Relaxed crystal structures

LiNi3O4 (Pm-3m), relaxed in r2SCAN:
{"group": "Pm-3m", "cell": {"a": 4.076}, "sites": [["Li", "1a", 0, 0, 0], ["Ni", "3c", 0, 0.5, 0.5], ["O", "1b", 0.5, 0.5, 0.5], ["O", "3d", 0.5, 0, 0]]}

NaPd3O4 (Pmmm), relaxed in r2SCAN:
{"group": "Pmmm", "cell": {"a": 2.953, "b": 5.462, "c": 5.853}, "sites": [["Na", "1g", 0, 0.5, 0.5], ["Pd", "1f", 0.5, 0.5, 0], ["Pd", "2q", 0, 0, 0.2379], ["O", "4v", 0.5, 0.2499, 0.2511]]}

LiPd3O4 (Pmmm), relaxed in r2SCAN:
{"group": "Pmmm", "cell": {"a": 2.993, "b": 5.378, "c": 5.794}, "sites": [["Li", "1h", 0.5, 0.5, 0.5], ["Pd", "1f", 0.5, 0.5, 0], ["Pd", "2q", 0, 0, 0.2444], ["O", "4v", 0.5, 0.2495, 0.2547]]}

NaCu3O4 (Pmmm), relaxed in r2SCAN:
{"group": "Pmmm", "cell": {"a": 2.791, "b": 5.155, "c": 5.972}, "sites": [["Na", "1g", 0, 0.5, 0.5], ["Cu", "1f", 0.5, 0.5, 0], ["Cu", "2q", 0, 0, 0.2288], ["O", "4v", 0.5, 0.2457, 0.2346]]}

LiCu3O4 (P2/m), relaxed in r2SCAN:
{"group": "P2/m", "cell": {"a": 2.821, "b": 5.092, "c": 5.77, "beta": 101.55}, "sites": [["Li", "1a", 0, 0, 0], ["Cu", "1c", 0, 0, 0.5], ["Cu", "2n", 0.4131, 0.5, 0.2549], ["O", "4o", 0.0885, 0.2529, 0.7476]]}

LiAg3O4 (P2/m), relaxed in r2SCAN:
{"group": "P2/m", "cell": {"a": 3.209, "b": 5.442, "c": 6.003, "beta": 100.85}, "sites": [["Li", "1a", 0, 0, 0], ["Ag", "1c", 0, 0, 0.5], ["Ag", "2n", 0.435, 0.5, 0.2414], ["O", "4o", 0.0637, 0.2491, 0.7581]]}

CuPt3O4 (Pmmm), relaxed in r2SCAN:
{"group": "Pmmm", "cell": {"a": 3.098, "b": 5.312, "c": 6.027}, "sites": [["Cu", "1h", 0.5, 0.5, 0.5], ["Pt", "1f", 0.5, 0.5, 0], ["Pt", "2q", 0, 0, 0.2481], ["O", "4v", 0.5, 0.2496, 0.2533]]}

LiAg3O4 (P-43n), relaxed in r2SCAN:
{"group": "P-43n", "cell": {"a": 5.781}, "sites": [["Li", "2a", 0, 0, 0], ["Ag", "6c", 0.25, 0.5, 0], ["O", "8e", 0.2102, 0.2102, 0.2102]]}

LiAg3O4 (P21/c), relaxed in r2SCAN:
{"group": "P2_1/c", "cell": {"a": 10.509, "b": 3.591, "c": 5.403, "beta": 103.24}, "sites": [["Li", "2b", 0.5, 0, 0], ["Ag", "2a", 0, 0, 0], ["Ag", "4e", 0.2707, 0.505, 0.9694], ["O", "4e", 0.1594, 0.328, 0.2046], ["O", "4e", 0.384, 0.6805, 0.7395]]}
